Relaxed point defects in Nb2OsAl3 (P63/mmc)

Each is one defect in a periodic cell, named by the atoms that it adds and removes. Nearby atoms may have rearranged, and its site needn't be the most stable one. Unless it was free, the lattice is the bulk crystal's, which may come from another functional.

One Nb vacancy (Al24Nb15Os8), relaxed in r2SCAN:
47
Lattice="-5.1388 0 8.1369 -5.1388 0 -8.1369 5.1388 -8.9006 0" pbc="T T T"
Al -3.874 -3.711 -6.229
Al -5.149 -1.489 -6.198
Al -1.31 -8.187 -6.089
Al -2.593 -5.957 -6.086
Nb -2.577 -1.465 -4.65
Nb 0.039 -5.946 -4.461
Os -5.128 -0.015 -4.079
Os -2.792 -4.495 -4.031
Nb -2.512 -7.418 -3.572
Nb -5.107 -2.963 -3.521
Al 0.009 -7.398 -2.019
Al -1.342 -5.211 -2.044
Al 1.288 -5.182 -1.989
Al -2.609 -2.999 -2.003
Al -6.423 -0.754 -2.025
Al -3.83 -0.752 -2.025
Al -1.278 -0.746 -2.02
Nb 2.674 -7.373 -0.579
Nb -5.129 -3.045 -0.565
Nb -0.012 -2.964 -0.575
Nb -2.633 -7.373 -0.538
Os -2.804 -4.605 -0.065
Os 0.015 -8.885 -0.005
Os -5.129 -8.7 -0.032
Os -7.517 -4.538 -0.011
Al -5.142 -5.925 0.517
Nb 0 -5.961 0.557
Nb -7.707 -1.493 0.585
Nb -2.579 -1.47 0.563
Al -1.322 -3.716 1.888
Al -1.291 -8.163 2.028
Al 1.301 -8.168 2.031
Al -3.884 -3.691 2.028
Al -5.164 -1.518 1.994
Al -3.814 -8.181 2.06
Al -2.528 -5.954 2.055
Al -6.477 -3.694 2.168
Nb 0.012 -5.925 3.426
Nb -2.574 -1.499 3.456
Os -2.588 -4.407 4.033
Os -5.127 -0.066 4.048
Nb -2.533 -7.381 4.626
Nb -5.141 -3.002 4.634
Al 0.14 -7.325 5.95
Al -1.143 -5.141 5.97
Al -2.561 -2.961 6.129
Al -3.843 -0.751 6.119

One Os vacancy (Al24Nb16Os7), relaxed in r2SCAN:
47
Lattice="-5.1388 0 8.1369 -5.1388 0 -8.1369 5.1388 -8.9006 0" pbc="T T T"
Al -1.298 -8.157 -6.255
Al -5.139 -1.493 -6.257
Al -2.566 -5.951 -6.1
Al -3.862 -3.693 -6.101
Nb 0 -5.973 -4.668
Nb -2.606 -1.465 -4.653
Os 0 -8.895 -4.158
Os -2.554 -4.45 -4.068
Nb -2.606 -7.436 -3.484
Nb -5.139 -2.97 -3.517
Al 0 -7.418 -2.076
Al -6.431 -0.737 -2.067
Al -3.847 -0.737 -2.067
Al -3.862 -5.207 -2.036
Al -1.274 -5.206 -2.041
Al 1.274 -5.206 -2.041
Al -2.566 -2.949 -2.037
Al -1.298 -0.744 -1.882
Nb -2.511 -7.4 -0.562
Nb 2.511 -7.4 -0.562
Nb -5.139 -2.956 -0.576
Nb 0 -3.03 -0.563
Os -2.569 -4.45 0
Os 2.569 -4.45 0
Os -5.139 0 0
Nb -5.139 -5.871 0.563
Nb 0 -5.944 0.576
Nb -7.65 -1.5 0.562
Nb -2.628 -1.5 0.562
Al -3.84 -8.157 1.882
Al -2.573 -5.951 2.037
Al -6.412 -3.695 2.041
Al -3.865 -3.695 2.041
Al -1.276 -3.693 2.036
Al -1.292 -8.163 2.067
Al 1.292 -8.163 2.067
Al -5.139 -1.483 2.076
Nb 0 -5.93 3.517
Nb -2.533 -1.465 3.484
Os -2.584 -4.45 4.068
Os -5.139 -0.005 4.158
Nb -2.533 -7.436 4.653
Nb -5.139 -2.927 4.668
Al -1.276 -5.207 6.101
Al -2.573 -2.949 6.1
Al 0 -7.408 6.257
Al -3.84 -0.744 6.255

One Al vacancy (Al23Nb16Os8), relaxed in r2SCAN:
47
Lattice="-5.1388 0 8.1369 -5.1388 0 -8.1369 5.1388 -8.9006 0" pbc="T T T"
Al -1.284 -8.141 -6.103
Al -2.569 -5.92 -6.103
Al -3.875 -3.686 -6.103
Al -5.151 -1.485 -6.103
Nb -2.569 -1.434 -4.667
Nb -0.014 -5.915 -4.623
Os 0.057 -8.891 -4.074
Os -2.569 -4.379 -4.051
Nb -2.569 -7.429 -3.504
Nb -5.11 -2.963 -3.493
Al -3.871 -5.202 -2.059
Al -1.268 -5.202 -2.059
Al -6.431 -0.771 -2.08
Al 0 -7.412 -2.034
Al 1.268 -5.202 -2.009
Al -3.847 -0.771 -1.988
Al -1.292 -0.771 -1.988
Al -2.569 -3.002 -1.883
Nb -2.569 -7.408 -0.616
Nb 2.569 -7.429 -0.564
Nb -5.168 -2.963 -0.576
Nb 0.029 -2.963 -0.576
Os -5.081 -8.891 0.005
Os -0.057 -8.891 0.005
Os -7.708 -4.379 -0.018
Os -2.569 -4.708 0.06
Nb -5.153 -5.915 0.555
Nb 0.014 -5.915 0.555
Nb -2.569 -1.49 0.575
Nb -7.708 -1.434 0.599
Al 1.284 -8.141 2.034
Al -3.83 -7.987 2.034
Al -1.309 -7.987 2.034
Al -3.844 -3.764 2.034
Al -1.295 -3.764 2.034
Al -6.402 -3.686 2.034
Al -5.126 -1.485 2.034
Nb 0.014 -5.915 3.513
Nb -2.569 -1.49 3.493
Os -2.569 -4.708 4.009
Os -0.057 -8.891 4.063
Nb -5.168 -2.963 4.644
Nb -2.569 -7.408 4.684
Al -2.569 -3.002 5.952
Al 0 -7.412 6.103
Al -1.268 -5.202 6.128
Al -3.847 -0.771 6.057
